Relaxed structures from a DFT study of trisilylamine adsorbed on β-Si3N4(0001) with 6.0 F and 6.0 NH per nm²

They can include metastable forms and reference structures, such as a clean host or a free molecule. Learned potentials proposed many of the starting structures, and made any amorphous part.

A slab (F9H36N61Si48), relaxed in r2SCAN+rVV10 with the first 60 atoms held:
154
Lattice="13.1581 0 0 -6.5791 11.3953 0 0 0 29" pbc="T T F"
H 10.907 0.976 5
H 6.859 1.361 5
H 1.971 1.461 5
H 4.328 4.775 5
H 0.28 5.159 5
H 8.55 5.26 5
H -2.251 8.573 5
H 6.859 8.957 5
H 1.971 9.058 5
H 4.546 1.866 5.36
H -0.657 2.727 5.36
H 9.268 3.005 5.359
H -2.033 5.664 5.36
H 5.922 6.525 5.36
H 2.689 6.803 5.359
H 4.546 9.463 5.36
H -0.657 10.323 5.36
H -3.89 10.602 5.359
N 8.772 0 6.197
Si 10.487 0.212 6.197
Si 7.731 1.379 6.197
Si 1.52 2.207 6.197
N -0.203 2.392 6.197
N 4.609 2.426 6.197
N 8.752 2.779 6.197
N 2.193 3.798 6.197
Si 3.908 4.011 6.197
Si 1.152 5.177 6.197
Si 8.099 6.006 6.197
N -1.97 6.225 6.197
N 6.376 6.191 6.197
N 2.173 6.577 6.197
N -4.386 7.597 6.197
Si -2.672 7.809 6.197
Si 7.731 8.975 6.197
Si 1.52 9.804 6.197
N -0.203 9.989 6.197
N 4.609 10.023 6.197
N -4.406 10.375 6.197
N 4.386 0 7.649
N 10.985 1.02 7.649
N 1.97 1.372 7.649
N 6.782 1.406 7.649
Si 5.059 1.591 7.649
Si -1.152 2.42 7.649
Si 9.251 3.586 7.649
N -2.193 3.799 7.649
N 4.406 4.818 7.649
N 0.203 5.205 7.649
N 8.549 5.171 7.649
Si -1.52 5.389 7.649
Si 5.427 6.218 7.649
Si 2.672 7.384 7.649
N 4.386 7.597 7.649
N -2.173 8.617 7.649
N 1.97 8.969 7.649
N 6.782 9.003 7.649
Si 5.059 9.188 7.649
Si -1.152 10.017 7.649
Si -3.908 11.183 7.649
N 8.772 0.001 9.104
Si 10.489 0.203 9.091
Si 7.738 1.386 9.093
Si 1.509 2.211 9.092
N -0.219 2.386 9.104
N 4.621 2.416 9.104
N 8.755 2.795 9.103
N 2.192 3.799 9.103
Si 3.909 4 9.092
Si 1.159 5.184 9.092
Si 8.089 6.009 9.093
N -1.958 6.214 9.104
N 6.361 6.185 9.104
N 2.176 6.593 9.104
N -4.386 7.596 9.104
Si -2.669 7.799 9.093
Si 7.739 8.982 9.093
Si 1.509 9.808 9.092
N -0.219 9.984 9.105
N 4.621 10.013 9.104
N -4.403 10.39 9.104
N 10.951 1.028 10.535
N 1.994 1.397 10.535
N 6.792 1.373 10.537
N 4.37 4.828 10.536
N 0.213 5.173 10.536
N 8.572 5.195 10.538
N -2.208 8.623 10.538
N 1.994 8.996 10.536
N 6.793 8.968 10.537
Si 5.076 1.589 10.571
Si -1.16 2.406 10.573
Si 9.245 3.601 10.571
Si -1.504 5.387 10.571
Si 5.416 6.206 10.57
Si 2.665 7.402 10.57
Si 5.077 9.186 10.57
Si -1.163 10.002 10.572
Si -3.915 11.198 10.572
N 4.385 0 10.674
N -2.192 3.797 10.67
N 4.386 7.598 10.672
N -0.138 2.353 11.949
N 4.613 2.502 11.945
N 8.69 2.742 11.945
N 6.435 6.153 11.945
N -1.971 6.294 11.947
N 2.109 6.545 11.945
N -0.143 9.947 11.947
N 4.613 10.098 11.946
N -4.474 10.341 11.947
Si 10.459 0.227 11.974
Si 7.726 1.352 11.982
Si 1.55 2.219 11.979
Si 3.886 4.03 11.981
Si 1.151 5.152 11.977
Si 8.121 6.015 11.983
Si -2.694 7.824 11.983
Si 7.726 8.946 11.982
Si 1.543 9.813 11.981
N 2.194 3.801 12.129
N 8.771 7.595 12.135
N 2.19 11.394 12.131
H 4.632 1.977 12.811
H -0.59 2.654 12.806
H 9.167 3.003 12.801
H -1.988 5.749 12.802
H 5.969 6.391 12.811
H 2.548 6.83 12.812
H 4.637 9.575 12.813
H -0.609 10.185 12.813
H -4.037 10.627 12.813
F 2.076 1.402 13.244
F 10.907 1.075 13.252
F 6.767 1.326 13.255
F 4.343 4.872 13.256
F 0.197 5.13 13.257
F 8.608 5.2 13.264
F -2.237 8.669 13.255
F 6.765 8.92 13.255
F 2.046 8.996 13.255
H -2.188 3.804 13.748
H -0.026 0.294 14.514
Si 11.051 3.482 15.203
H 1.944 3.358 15.289
H 9.899 2.604 15.518
N -0.619 2.692 15.603
Si -0.478 0.958 15.757
H -2.218 4.765 15.936
H 0.404 5.076 16.025
Si 0.752 3.641 16.127
H 11.374 0.388 16.166
H 0.538 0.702 16.81
H 1.089 3.314 17.534

A slab (F9H36N61Si48), relaxed in r2SCAN+rVV10 with the first 60 atoms held:
154
Lattice="13.1581 0 0 -6.5791 11.3953 0 0 0 29" pbc="T T F"
H 10.907 0.976 5
H 6.859 1.361 5
H 1.971 1.461 5
H 4.328 4.775 5
H 0.28 5.159 5
H 8.55 5.26 5
H -2.251 8.573 5
H 6.859 8.957 5
H 1.971 9.058 5
H 4.546 1.866 5.36
H -0.657 2.727 5.36
H 9.268 3.005 5.359
H -2.033 5.664 5.36
H 5.922 6.525 5.36
H 2.689 6.803 5.359
H 4.546 9.463 5.36
H -0.657 10.323 5.36
H -3.89 10.602 5.359
N 8.772 0 6.197
Si 10.487 0.212 6.197
Si 7.731 1.379 6.197
Si 1.52 2.207 6.197
N -0.203 2.392 6.197
N 4.609 2.426 6.197
N 8.752 2.779 6.197
N 2.193 3.798 6.197
Si 3.908 4.011 6.197
Si 1.152 5.177 6.197
Si 8.099 6.006 6.197
N -1.97 6.225 6.197
N 6.376 6.191 6.197
N 2.173 6.577 6.197
N -4.386 7.597 6.197
Si -2.672 7.809 6.197
Si 7.731 8.975 6.197
Si 1.52 9.804 6.197
N -0.203 9.989 6.197
N 4.609 10.023 6.197
N -4.406 10.375 6.197
N 4.386 0 7.649
N 10.985 1.02 7.649
N 1.97 1.372 7.649
N 6.782 1.406 7.649
Si 5.059 1.591 7.649
Si -1.152 2.42 7.649
Si 9.251 3.586 7.649
N -2.193 3.799 7.649
N 4.406 4.818 7.649
N 0.203 5.205 7.649
N 8.549 5.171 7.649
Si -1.52 5.389 7.649
Si 5.427 6.218 7.649
Si 2.672 7.384 7.649
N 4.386 7.597 7.649
N -2.173 8.617 7.649
N 1.97 8.969 7.649
N 6.782 9.003 7.649
Si 5.059 9.188 7.649
Si -1.152 10.017 7.649
Si -3.908 11.183 7.649
N 8.773 0.001 9.104
Si 10.489 0.203 9.094
Si 7.739 1.386 9.093
Si 1.509 2.21 9.093
N -0.219 2.386 9.104
N 4.622 2.416 9.105
N 8.755 2.795 9.104
N 2.192 3.798 9.104
Si 3.909 4 9.093
Si 1.159 5.184 9.091
Si 8.089 6.009 9.092
N -1.957 6.215 9.104
N 6.36 6.185 9.104
N 2.176 6.593 9.104
N -4.386 7.597 9.104
Si -2.669 7.799 9.092
Si 7.739 8.982 9.093
Si 1.51 9.808 9.093
N -0.218 9.984 9.105
N 4.622 10.013 9.105
N -4.403 10.391 9.105
N 10.951 1.028 10.539
N 1.993 1.397 10.538
N 6.794 1.373 10.538
N 4.37 4.826 10.537
N 0.213 5.171 10.536
N 8.572 5.196 10.537
N -2.208 8.625 10.535
N 1.995 8.996 10.537
N 6.793 8.967 10.537
Si 5.078 1.588 10.572
Si -1.162 2.408 10.571
Si 9.244 3.601 10.571
Si -1.504 5.39 10.573
Si 5.415 6.204 10.57
Si 2.664 7.401 10.571
Si 5.076 9.185 10.571
Si -1.161 10.002 10.572
Si -3.914 11.198 10.572
N 4.387 -0.001 10.675
N -2.193 3.8 10.67
N 4.385 7.596 10.673
N -0.141 2.358 11.946
N 4.615 2.5 11.947
N 8.692 2.744 11.947
N 6.435 6.152 11.945
N -1.969 6.301 11.948
N 2.105 6.544 11.947
N -0.139 9.946 11.947
N 4.613 10.095 11.945
N -4.473 10.341 11.946
Si 10.467 0.229 11.984
Si 7.73 1.352 11.983
Si 1.544 2.217 11.983
Si 3.888 4.027 11.982
Si 1.153 5.146 11.974
Si 8.121 6.017 11.979
Si -2.696 7.829 11.98
Si 7.725 8.947 11.984
Si 1.548 9.815 11.983
N 8.774 0.001 12.136
N 2.196 3.797 12.133
N 8.77 7.596 12.137
H 4.642 1.977 12.814
H -0.607 2.636 12.803
H 9.161 3.012 12.805
H -2.011 5.758 12.804
H 5.969 6.389 12.812
H 2.547 6.826 12.813
H 4.645 9.574 12.813
H -0.606 10.18 12.814
H -4.029 10.622 12.812
F -2.248 8.693 13.243
F 10.929 1.059 13.264
F 6.769 1.327 13.256
F 2.046 1.399 13.256
F 4.345 4.87 13.256
F 0.193 5.109 13.251
F 8.616 5.198 13.255
F 6.767 8.924 13.258
F 2.055 8.997 13.255
H -2.191 3.838 13.804
H -0.149 7.502 14.461
Si -1.939 4.113 15.249
H -0.632 3.5 15.585
N -1.921 5.81 15.592
H -3.514 7.922 15.596
Si -0.455 6.754 15.701
H 8.622 5.741 15.892
H 10.128 3.461 16.012
H 0.686 5.87 16.037
Si -3.361 6.581 16.211
H -0.664 7.74 16.794
H -3.277 6.756 17.683

A slab (F9H36N61Si48), relaxed in r2SCAN+rVV10 with the first 60 atoms held:
154
Lattice="13.1581 0 0 -6.5791 11.3953 0 0 0 29" pbc="T T F"
H 10.907 0.976 5
H 6.859 1.361 5
H 1.971 1.461 5
H 4.328 4.775 5
H 0.28 5.159 5
H 8.55 5.26 5
H -2.251 8.573 5
H 6.859 8.957 5
H 1.971 9.058 5
H 4.546 1.866 5.36
H -0.657 2.727 5.36
H 9.268 3.005 5.359
H -2.033 5.664 5.36
H 5.922 6.525 5.36
H 2.689 6.803 5.359
H 4.546 9.463 5.36
H -0.657 10.323 5.36
H -3.89 10.602 5.359
N 8.772 0 6.197
Si 10.487 0.212 6.197
Si 7.731 1.379 6.197
Si 1.52 2.207 6.197
N -0.203 2.392 6.197
N 4.609 2.426 6.197
N 8.752 2.779 6.197
N 2.193 3.798 6.197
Si 3.908 4.011 6.197
Si 1.152 5.177 6.197
Si 8.099 6.006 6.197
N -1.97 6.225 6.197
N 6.376 6.191 6.197
N 2.173 6.577 6.197
N -4.386 7.597 6.197
Si -2.672 7.809 6.197
Si 7.731 8.975 6.197
Si 1.52 9.804 6.197
N -0.203 9.989 6.197
N 4.609 10.023 6.197
N -4.406 10.375 6.197
N 4.386 0 7.649
N 10.985 1.02 7.649
N 1.97 1.372 7.649
N 6.782 1.406 7.649
Si 5.059 1.591 7.649
Si -1.152 2.42 7.649
Si 9.251 3.586 7.649
N -2.193 3.799 7.649
N 4.406 4.818 7.649
N 0.203 5.205 7.649
N 8.549 5.171 7.649
Si -1.52 5.389 7.649
Si 5.427 6.218 7.649
Si 2.672 7.384 7.649
N 4.386 7.597 7.649
N -2.173 8.617 7.649
N 1.97 8.969 7.649
N 6.782 9.003 7.649
Si 5.059 9.188 7.649
Si -1.152 10.017 7.649
Si -3.908 11.183 7.649
N 8.771 0 9.104
Si 10.488 0.202 9.092
Si 7.738 1.385 9.093
Si 1.51 2.211 9.091
N -0.218 2.386 9.104
N 4.621 2.416 9.104
N 8.755 2.794 9.104
N 2.193 3.798 9.104
Si 3.91 4 9.093
Si 1.16 5.184 9.092
Si 8.089 6.01 9.092
N -1.958 6.214 9.104
N 6.361 6.185 9.104
N 2.177 6.593 9.105
N -4.386 7.597 9.104
Si -2.669 7.799 9.092
Si 7.739 8.983 9.092
Si 1.509 9.808 9.093
N -0.219 9.984 9.104
N 4.62 10.013 9.104
N -4.404 10.392 9.104
N 10.949 1.028 10.537
N 1.994 1.397 10.535
N 6.792 1.374 10.538
N 4.372 4.826 10.537
N 0.214 5.17 10.536
N 8.575 5.197 10.536
N -2.207 8.624 10.536
N 1.992 8.996 10.538
N 6.792 8.97 10.534
Si 5.075 1.589 10.571
Si -1.162 2.405 10.57
Si 9.245 3.602 10.569
Si -1.502 5.386 10.569
Si 5.417 6.205 10.571
Si 2.664 7.402 10.572
Si 5.076 9.187 10.572
Si -1.162 10.004 10.571
Si -3.916 11.196 10.573
N 4.384 -0.001 10.67
N -2.192 3.798 10.672
N 4.386 7.598 10.674
N -0.141 2.35 11.946
N 4.608 2.498 11.945
N 8.689 2.746 11.944
N 6.439 6.149 11.945
N -1.965 6.296 11.945
N 2.106 6.545 11.947
N -0.143 9.955 11.947
N 4.613 10.1 11.946
N -4.472 10.337 11.948
Si 10.463 0.232 11.982
Si 7.727 1.354 11.983
Si 1.546 2.224 11.974
Si 3.887 4.028 11.982
Si 1.147 5.152 11.981
Si 8.126 6.015 11.981
Si -2.693 7.823 11.977
Si 7.726 8.943 11.979
Si 1.543 9.817 11.983
N 8.771 0.002 12.134
N 2.193 3.802 12.131
N -4.385 7.595 12.129
H 4.595 1.954 12.801
H -0.606 2.59 12.813
H 9.127 3.032 12.811
H -1.939 5.774 12.812
H 5.975 6.394 12.811
H 2.545 6.831 12.814
H 4.642 9.577 12.813
H -0.608 10.242 12.802
H -3.986 10.578 12.805
F 6.755 8.896 13.243
F 10.921 1.077 13.255
F 6.777 1.34 13.263
F 2.057 1.412 13.252
F 4.343 4.872 13.255
F 0.188 5.125 13.255
F 8.627 5.198 13.256
F -2.235 8.659 13.256
F 2.046 8.998 13.255
H -2.195 11.387 13.754
H -6.322 11.27 14.493
Si 4.054 0.079 15.206
H 8.489 8.027 15.302
H 3.865 1.515 15.523
N -3.955 10.578 15.594
Si -5.53 11.32 15.742
H -1.364 10.93 15.947
H -2.404 8.498 16.015
Si -3.818 8.919 16.127
H 1.202 1.337 16.164
H 6.892 10.555 16.782
H -4.256 8.799 17.539

A slab (F9H36N61Si48), relaxed in r2SCAN+rVV10 with the first 60 atoms held:
154
Lattice="13.1581 0 0 -6.5791 11.3953 0 0 0 29" pbc="T T F"
H 10.907 0.976 5
H 6.859 1.361 5
H 1.971 1.461 5
H 4.328 4.775 5
H 0.28 5.159 5
H 8.55 5.26 5
H -2.251 8.573 5
H 6.859 8.957 5
H 1.971 9.058 5
H 4.546 1.866 5.36
H -0.657 2.727 5.36
H 9.268 3.005 5.359
H -2.033 5.664 5.36
H 5.922 6.525 5.36
H 2.689 6.803 5.359
H 4.546 9.463 5.36
H -0.657 10.323 5.36
H -3.89 10.602 5.359
N 8.772 0 6.197
Si 10.487 0.212 6.197
Si 7.731 1.379 6.197
Si 1.52 2.207 6.197
N -0.203 2.392 6.197
N 4.609 2.426 6.197
N 8.752 2.779 6.197
N 2.193 3.798 6.197
Si 3.908 4.011 6.197
Si 1.152 5.177 6.197
Si 8.099 6.006 6.197
N -1.97 6.225 6.197
N 6.376 6.191 6.197
N 2.173 6.577 6.197
N -4.386 7.597 6.197
Si -2.672 7.809 6.197
Si 7.731 8.975 6.197
Si 1.52 9.804 6.197
N -0.203 9.989 6.197
N 4.609 10.023 6.197
N -4.406 10.375 6.197
N 4.386 0 7.649
N 10.985 1.02 7.649
N 1.97 1.372 7.649
N 6.782 1.406 7.649
Si 5.059 1.591 7.649
Si -1.152 2.42 7.649
Si 9.251 3.586 7.649
N -2.193 3.799 7.649
N 4.406 4.818 7.649
N 0.203 5.205 7.649
N 8.549 5.171 7.649
Si -1.52 5.389 7.649
Si 5.427 6.218 7.649
Si 2.672 7.384 7.649
N 4.386 7.597 7.649
N -2.173 8.617 7.649
N 1.97 8.969 7.649
N 6.782 9.003 7.649
Si 5.059 9.188 7.649
Si -1.152 10.017 7.649
Si -3.908 11.183 7.649
N 8.771 0 9.104
Si 10.488 0.202 9.092
Si 7.738 1.385 9.091
Si 1.51 2.211 9.092
N -0.219 2.387 9.104
N 4.622 2.416 9.104
N 8.755 2.794 9.104
N 2.193 3.798 9.103
Si 3.91 4 9.092
Si 1.16 5.184 9.092
Si 8.089 6.01 9.092
N -1.958 6.214 9.104
N 6.361 6.186 9.104
N 2.176 6.592 9.104
N -4.386 7.598 9.104
Si -2.669 7.8 9.093
Si 7.739 8.983 9.093
Si 1.509 9.807 9.093
N -0.219 9.984 9.104
N 4.621 10.012 9.105
N -4.403 10.391 9.104
N 10.949 1.028 10.536
N 1.993 1.397 10.536
N 6.792 1.374 10.535
N 4.372 4.827 10.534
N 0.213 5.169 10.536
N 8.574 5.198 10.536
N -2.206 8.625 10.538
N 1.993 8.994 10.537
N 6.794 8.971 10.538
Si 5.075 1.591 10.573
Si -1.164 2.406 10.569
Si 9.243 3.603 10.57
Si -1.503 5.386 10.57
Si 5.418 6.204 10.572
Si 2.665 7.4 10.571
Si 5.078 9.185 10.572
Si -1.162 10.005 10.571
Si -3.913 11.198 10.571
N 4.386 0.002 10.67
N 10.964 3.798 10.672
N 4.386 7.597 10.674
N -0.144 2.353 11.945
N 4.609 2.503 11.948
N 8.685 2.745 11.946
N 6.44 6.149 11.946
N -1.967 6.296 11.945
N 2.105 6.543 11.945
N -0.141 9.955 11.945
N 4.615 10.097 11.947
N -4.465 10.34 11.947
Si 10.467 0.229 11.981
Si 7.732 1.348 11.974
Si 1.542 2.219 11.977
Si 3.882 4.031 11.978
Si 1.145 5.149 11.981
Si 8.127 6.017 11.982
Si -2.691 7.825 11.983
Si 7.73 8.949 11.983
Si 1.545 9.814 11.982
N 2.19 3.798 12.129
N -4.384 7.597 12.135
N 2.196 11.394 12.131
H 4.573 1.961 12.805
H -0.609 2.59 12.812
H 9.125 3.028 12.813
H -1.938 5.774 12.811
H 5.973 6.386 12.813
H 2.549 6.823 12.811
H 4.643 9.574 12.813
H -0.606 10.237 12.801
H -3.984 10.599 12.802
F 4.326 4.896 13.243
F 10.924 1.073 13.255
F 6.774 1.312 13.252
F 2.038 1.405 13.257
F 0.188 5.124 13.256
F 8.63 5.198 13.255
F -2.229 8.655 13.263
F 6.769 8.923 13.255
F 2.047 8.996 13.255
H 4.38 0.009 13.764
H 6.349 3.645 14.474
Si 4.625 0.266 15.213
H 2.702 3.846 15.298
H -0.614 11.114 15.532
N 4.559 1.955 15.587
Si 5.986 2.953 15.73
H 1.984 1.647 16.012
H -3.002 10.931 15.965
Si 3.053 2.663 16.122
H 7.131 2.123 16.176
H 5.682 3.988 16.752
H 3.169 3.103 17.535
